Relaxed structures: V2Mn3CoSi2

In V2Mn3CoSi2, every Si atom was replaced by Sn or Pb. Each began in the structure of V2Mn3CoSi2, and the atoms and the lattice relaxed within its symmetry.

V2Mn3CoSi2 (R3m), relaxed in PBEsol (our DFT code):
{"group": "R3m", "cell": {"a": 3.948, "c": 19.312}, "sites": [["Co", "3a", 0, 0, 0.6225], ["Mn", "3a", 0, 0, 0.1216], ["Mn", "3a", 0, 0, 0.3702], ["Mn", "3a", 0, 0, 0.8739], ["Si", "3a", 0, 0, 0.2464], ["Si", "3a", 0, 0, 0.7483], ["V", "3a", 0, 0, 0.0002], ["V", "3a", 0, 0, 0.4963]]}

V2Mn3CoSi2 (R3m), relaxed in optB88-vdW (VASP):
{"group": "R3m", "cell": {"a": 3.99, "c": 19.531}, "sites": [["Co", "3a", 0, 0, 0.6225], ["Mn", "3a", 0, 0, 0.1216], ["Mn", "3a", 0, 0, 0.37], ["Mn", "3a", 0, 0, 0.874], ["Si", "3a", 0, 0, 0.2463], ["Si", "3a", 0, 0, 0.7484], ["V", "3a", 0, 0, 0.0003], ["V", "3a", 0, 0, 0.4963]]}

V2Mn3CoSi2 (R3m), relaxed in SG4 (VASP):
{"group": "R3m", "cell": {"a": 3.952, "c": 19.332}, "sites": [["Co", "3a", 0, 0, 0.6225], ["Mn", "3a", 0, 0, 0.1216], ["Mn", "3a", 0, 0, 0.3702], ["Mn", "3a", 0, 0, 0.8739], ["Si", "3a", 0, 0, 0.2464], ["Si", "3a", 0, 0, 0.7483], ["V", "3a", 0, 0, 0], ["V", "3a", 0, 0, 0.4963]]}

V2Mn3CoSi2 (R3m), relaxed in r2SCAN+rVV10 (our DFT code):
{"group": "R3m", "cell": {"a": 3.95, "c": 19.343}, "sites": [["Co", "3a", 0, 0, 0.6225], ["Mn", "3a", 0, 0, 0.1217], ["Mn", "3a", 0, 0, 0.37], ["Mn", "3a", 0, 0, 0.8742], ["Si", "3a", 0, 0, 0.2461], ["Si", "3a", 0, 0, 0.7486], ["V", "3a", 0, 0, 0.4962], ["V", "3a", 0, 0, 0]]}

V2Mn3CoSi2 (R3m), relaxed in HSE06 (our DFT code):
{"group": "R3m", "cell": {"a": 3.938, "c": 19.3}, "sites": [["Co", "3a", 0, 0, 0.3775], ["Mn", "3a", 0, 0, 0.1254], ["Mn", "3a", 0, 0, 0.6302], ["Mn", "3a", 0, 0, 0.8783], ["Si", "3a", 0, 0, 0.2508], ["Si", "3a", 0, 0, 0.7544], ["V", "3a", 0, 0, 0.5043], ["V", "3a", 0, 0, 0.9998]]}

V2Mn3CoSi2 (R3m), relaxed in HSE12s (our DFT code):
{"group": "R3m", "cell": {"a": 3.926, "c": 19.249}, "sites": [["Co", "3a", 0, 0, 0.3774], ["Mn", "3a", 0, 0, 0.1252], ["Mn", "3a", 0, 0, 0.6303], ["Mn", "3a", 0, 0, 0.8782], ["Si", "3a", 0, 0, 0.2505], ["Si", "3a", 0, 0, 0.7547], ["V", "3a", 0, 0, 0.5045], ["V", "3a", 0, 0, 0.9998]]}

V2Mn3CoSn2 (R3m), relaxed in r2SCAN (our DFT code):
{"group": "R3m", "cell": {"a": 4.205, "c": 20.59}, "sites": [["Co", "3a", 0, 0, 0.6225], ["Mn", "3a", 0, 0, 0.1214], ["Mn", "3a", 0, 0, 0.3706], ["Mn", "3a", 0, 0, 0.8733], ["Sn", "3a", 0, 0, 0.2468], ["Sn", "3a", 0, 0, 0.7477], ["V", "3a", 0, 0, 0.0011], ["V", "3a", 0, 0, 0.496]]}

V2Mn3CoSn2 (R3m), relaxed in optB88-vdW (VASP):
{"group": "R3m", "cell": {"a": 4.234, "c": 20.724}, "sites": [["Co", "3a", 0, 0, 0.6222], ["Mn", "3a", 0, 0, 0.121], ["Mn", "3a", 0, 0, 0.3707], ["Mn", "3a", 0, 0, 0.8728], ["Sn", "3a", 0, 0, 0.2469], ["Sn", "3a", 0, 0, 0.7474], ["V", "3a", 0, 0, 0.0018], ["V", "3a", 0, 0, 0.4964]]}

V2Mn3CoSn2 (R3m), relaxed in r2SCAN+rVV10 (our DFT code):
{"group": "R3m", "cell": {"a": 4.193, "c": 20.532}, "sites": [["Co", "3a", 0, 0, 0.3775], ["Mn", "3a", 0, 0, 0.1267], ["Mn", "3a", 0, 0, 0.6294], ["Mn", "3a", 0, 0, 0.8786], ["Sn", "3a", 0, 0, 0.2523], ["Sn", "3a", 0, 0, 0.7532], ["V", "3a", 0, 0, 0.504], ["V", "3a", 0, 0, 0.999]]}

V2Mn3CoSn2 (R3m), relaxed in HSE06 (our DFT code):
{"group": "R3m", "cell": {"a": 4.185, "c": 20.496}, "sites": [["Co", "3a", 0, 0, 0.6228], ["Mn", "3a", 0, 0, 0.1212], ["Mn", "3a", 0, 0, 0.3704], ["Mn", "3a", 0, 0, 0.8737], ["Sn", "3a", 0, 0, 0.2464], ["Sn", "3a", 0, 0, 0.7481], ["V", "3a", 0, 0, 0.0014], ["V", "3a", 0, 0, 0.4952]]}

V2Mn3CoSn2 (R3m), relaxed in HSE12s (our DFT code):
{"group": "R3m", "cell": {"a": 4.181, "c": 20.468}, "sites": [["Co", "3a", 0, 0, 0.3769], ["Mn", "3a", 0, 0, 0.1259], ["Mn", "3a", 0, 0, 0.6297], ["Mn", "3a", 0, 0, 0.8788], ["Sn", "3a", 0, 0, 0.2517], ["Sn", "3a", 0, 0, 0.7537], ["V", "3a", 0, 0, 0.5052], ["V", "3a", 0, 0, 0.9988]]}

V2Mn3CoPb2 (R3m), unstable to distortion according to a learned potential, relaxed in PBEsol (our DFT code):
{"group": "R3m", "cell": {"a": 4.256, "c": 20.813}, "sites": [["Co", "3a", 0, 0, 0.6217], ["Mn", "3a", 0, 0, 0.1208], ["Mn", "3a", 0, 0, 0.3712], ["Mn", "3a", 0, 0, 0.8719], ["Pb", "3a", 0, 0, 0.2471], ["Pb", "3a", 0, 0, 0.7468], ["V", "3a", 0, 0, 0.0031], ["V", "3a", 0, 0, 0.4968]]}

V2Mn3CoPb2 (R3m), unstable to distortion according to a learned potential, relaxed in optB88-vdW (VASP):
{"group": "R3m", "cell": {"a": 4.305, "c": 21.06}, "sites": [["Co", "3a", 0, 0, 0.6217], ["Mn", "3a", 0, 0, 0.1207], ["Mn", "3a", 0, 0, 0.371], ["Mn", "3a", 0, 0, 0.8719], ["Pb", "3a", 0, 0, 0.2471], ["Pb", "3a", 0, 0, 0.7469], ["V", "3a", 0, 0, 0.0032], ["V", "3a", 0, 0, 0.4967]]}

V2Mn3CoPb2 (R3m), unstable to distortion according to a learned potential, relaxed in SG4 (VASP):
{"group": "R3m", "cell": {"a": 4.259, "c": 20.832}, "sites": [["Co", "3a", 0, 0, 0.6219], ["Mn", "3a", 0, 0, 0.121], ["Mn", "3a", 0, 0, 0.3712], ["Mn", "3a", 0, 0, 0.8722], ["Pb", "3a", 0, 0, 0.2471], ["Pb", "3a", 0, 0, 0.7469], ["V", "3a", 0, 0, 0.0024], ["V", "3a", 0, 0, 0.4966]]}

V2Mn3CoPb2 (R3m), unstable to distortion according to a learned potential, relaxed in r2SCAN+rVV10 (our DFT code):
{"group": "R3m", "cell": {"a": 4.261, "c": 20.862}, "sites": [["Co", "3a", 0, 0, 0.6222], ["Mn", "3a", 0, 0, 0.1213], ["Mn", "3a", 0, 0, 0.371], ["Mn", "3a", 0, 0, 0.8728], ["Pb", "3a", 0, 0, 0.247], ["Pb", "3a", 0, 0, 0.7473], ["V", "3a", 0, 0, 0.0016], ["V", "3a", 0, 0, 0.496]]}

V2Mn3CoPb2 (R3m), unstable to distortion according to a learned potential, relaxed in HSE06 (our DFT code):
{"group": "R3m", "cell": {"a": 4.255, "c": 20.82}, "sites": [["Co", "3a", 0, 0, 0.6228], ["Mn", "3a", 0, 0, 0.121], ["Mn", "3a", 0, 0, 0.3708], ["Mn", "3a", 0, 0, 0.8733], ["Pb", "3a", 0, 0, 0.2466], ["Pb", "3a", 0, 0, 0.7478], ["V", "3a", 0, 0, 0.002], ["V", "3a", 0, 0, 0.495]]}

V2Mn3CoPb2 (R3m), unstable to distortion according to a learned potential, relaxed in HSE12s (our DFT code):
{"group": "R3m", "cell": {"a": 4.255, "c": 20.808}, "sites": [["Co", "3a", 0, 0, 0.3767], ["Mn", "3a", 0, 0, 0.1263], ["Mn", "3a", 0, 0, 0.6293], ["Mn", "3a", 0, 0, 0.8791], ["Pb", "3a", 0, 0, 0.252], ["Pb", "3a", 0, 0, 0.7534], ["V", "3a", 0, 0, 0.5055], ["V", "3a", 0, 0, 0.9984]]}
